Relaxed crystal structures

Ba2SrO3 (Immm), relaxed in r2SCAN:
{"group": "Immm", "cell": {"a": 3.813, "b": 11.556, "c": 5.417}, "sites": [["Sr", "2a", 0, 0, 0], ["Ba", "4g", 0, 0.3346, 0], ["O", "2c", 0.5, 0.5, 0], ["O", "4h", 0, 0.346, 0.5]]}
